Relaxed structures: Pnma MoO3(100) on Pnma Sb2S3(100)

3 cells of MoO3(100) on 1 of Sb2S3(100), with [001] along [010]; the film is strained by +1.4% and −1.6% in the plane and −0.2% along its normal. The learned potential PET-MAD placed the film on the substrate, for up to three pairs of terminations. DFT then relaxed up to 6 Å on each side of the interface, with the rest of the substrate held and the rest of the film rigid, and the same atoms of each slab alone.

The interface (18 Mo, 54 O, 24 S and 16 Sb atoms), relaxed in r2SCAN+rVV10:
112
Lattice="3.8389 0 0 0 11.2201 0 0 0 57.6" pbc="T T F"
S 0.951 2.081 6.845
Sb 2.872 0.428 7.534
S 2.871 4.945 7.585
S 0.956 9.772 8.661
Sb 0.952 3.829 8.773
Sb 2.875 7.598 9.522
S 2.874 1.307 9.805
S 0.954 6.249 10.556
Sb 0.949 10.801 10.897
S 2.873 9.023 11.573
S 0.96 3.47 12.575
Sb 2.879 5.224 13.227
S 2.879 0.681 13.499
S 0.96 6.979 14.348
Sb 0.96 1.948 14.593
Sb 2.879 9.272 15.248
S 2.879 4.241 15.493
S 0.96 10.539 16.342
Sb 0.96 5.997 16.613
S 2.879 7.751 17.266
S 0.96 2.14 18.297
Sb 2.879 0.387 18.949
S 2.879 4.929 19.221
S 0.96 9.851 20.069
Sb 0.96 3.662 20.314
Sb 2.879 7.558 20.97
S 2.879 1.369 21.215
S 0.96 6.291 22.063
Sb 0.96 10.834 22.335
S 2.879 9.08 22.987
S 0.977 3.406 23.996
Sb 2.894 5.186 24.657
S 2.893 0.642 24.97
S 0.98 6.925 25.74
Sb 0.975 1.95 26.043
Sb 2.884 9.409 26.752
S 2.897 4.167 26.892
S 0.96 10.571 27.905
Sb 0.991 6.032 28.017
S 2.913 7.705 28.685
O 1.919 2.148 30.87
O 1.933 5.78 30.888
O 1.916 9.666 30.88
Mo 1.787 2.126 32.535
Mo 1.783 9.613 32.539
Mo 1.781 5.857 32.56
O 0.038 2.128 32.768
O 0.037 5.862 32.772
O 0.035 9.601 32.777
O 2.019 7.728 33.023
O 2.019 0.263 33.052
O 2.021 3.99 33.069
O 2.03 2.124 34.91
O 2.029 5.866 34.891
O 2.028 9.602 34.903
O 0.177 0.252 35.167
O 0.179 3.997 35.171
O 0.176 7.732 35.164
Mo 2.278 0.255 35.412
Mo 2.28 3.991 35.412
Mo 2.276 7.737 35.412
O 2.14 0.255 37.075
O 2.14 3.995 37.075
O 2.14 7.735 37.075
O 0.219 2.125 37.664
O 0.219 5.865 37.664
O 0.219 9.605 37.664
Mo 0.351 2.132 39.332
Mo 0.351 5.873 39.332
Mo 0.351 9.613 39.332
O 2.087 2.196 39.579
O 2.087 5.936 39.579
O 2.087 9.676 39.579
O 0.102 0.293 39.84
O 0.102 4.033 39.84
O 0.102 7.773 39.84
O 0.091 2.156 41.691
O 0.091 5.896 41.691
O 0.091 9.636 41.691
O 1.943 0.262 41.957
O 1.943 4.002 41.957
O 1.943 7.742 41.957
Mo 3.679 0.303 42.201
Mo 3.679 4.043 42.201
Mo 3.679 7.783 42.201
O 3.812 0.306 43.868
O 3.812 4.046 43.868
O 3.812 7.786 43.868
O 1.89 2.177 44.462
O 1.89 5.917 44.462
O 1.89 9.657 44.462
Mo 1.758 2.176 46.128
Mo 1.758 5.916 46.128
Mo 1.758 9.656 46.128
O 0.022 2.177 46.381
O 0.022 5.917 46.381
O 0.022 9.657 46.381
O 2.003 0.307 46.63
O 2.003 4.047 46.63
O 2.003 7.787 46.63
O 1.995 2.176 48.499
O 1.995 5.916 48.499
O 1.995 9.656 48.499
O 0.143 0.308 48.773
O 0.143 4.048 48.773
O 0.143 7.788 48.773
Mo 2.239 0.301 49.016
Mo 2.239 4.041 49.016
Mo 2.239 7.781 49.016
O 2.102 0.304 50.675
O 2.102 4.044 50.675
O 2.102 7.784 50.675

The strained slab of Pnma MoO3(100) alone (18 Mo and 54 O atoms), relaxed in r2SCAN+rVV10:
72
Lattice="3.8389 0 0 0 11.2201 0 0 0 33.6" pbc="T T F"
O 1.951 2.128 6.971
O 2.15 5.863 6.955
O 2.15 9.613 6.955
Mo 1.814 2.128 8.63
Mo 2.292 5.865 8.614
Mo 2.292 9.61 8.614
O 0.074 2.13 8.872
O 0.201 5.869 8.853
O 0.201 9.613 8.853
O 2.071 0.261 9.13
O 2.071 3.999 9.13
O 2.081 7.74 9.123
O 2.052 2.127 11.004
O 2.084 5.866 11
O 2.084 9.608 11
O 0.205 0.26 11.267
O 0.205 3.995 11.267
O 0.204 7.737 11.266
Mo 2.304 0.258 11.511
Mo 2.304 3.995 11.511
Mo 2.301 7.737 11.511
O 2.164 0.258 13.173
O 2.164 3.998 13.173
O 2.164 7.738 13.173
O 0.243 2.128 13.762
O 0.243 5.868 13.762
O 0.243 9.608 13.762
Mo 0.375 2.135 15.431
Mo 0.375 5.875 15.431
Mo 0.375 9.616 15.431
O 2.111 2.199 15.677
O 2.111 5.939 15.677
O 2.111 9.679 15.677
O 0.126 0.296 15.939
O 0.126 4.036 15.939
O 0.126 7.776 15.939
O 0.115 2.159 17.79
O 0.115 5.899 17.79
O 0.115 9.639 17.79
O 1.967 0.265 18.056
O 1.967 4.005 18.056
O 1.967 7.745 18.056
Mo 3.703 0.305 18.299
Mo 3.703 4.045 18.299
Mo 3.703 7.785 18.299
O 3.836 0.309 19.967
O 3.836 4.049 19.967
O 3.836 7.789 19.967
O 1.914 2.18 20.561
O 1.914 5.92 20.561
O 1.914 9.66 20.561
Mo 1.782 2.179 22.227
Mo 1.782 5.919 22.227
Mo 1.782 9.659 22.227
O 0.046 2.18 22.479
O 0.046 5.92 22.479
O 0.046 9.66 22.479
O 2.027 0.309 22.728
O 2.027 4.05 22.728
O 2.027 7.79 22.728
O 2.019 2.179 24.598
O 2.019 5.919 24.598
O 2.019 9.659 24.598
O 0.167 0.311 24.872
O 0.167 4.051 24.872
O 0.167 7.791 24.872
Mo 2.263 0.304 25.115
Mo 2.263 4.044 25.115
Mo 2.263 7.784 25.115
O 2.126 0.307 26.774
O 2.126 4.047 26.774
O 2.126 7.787 26.774
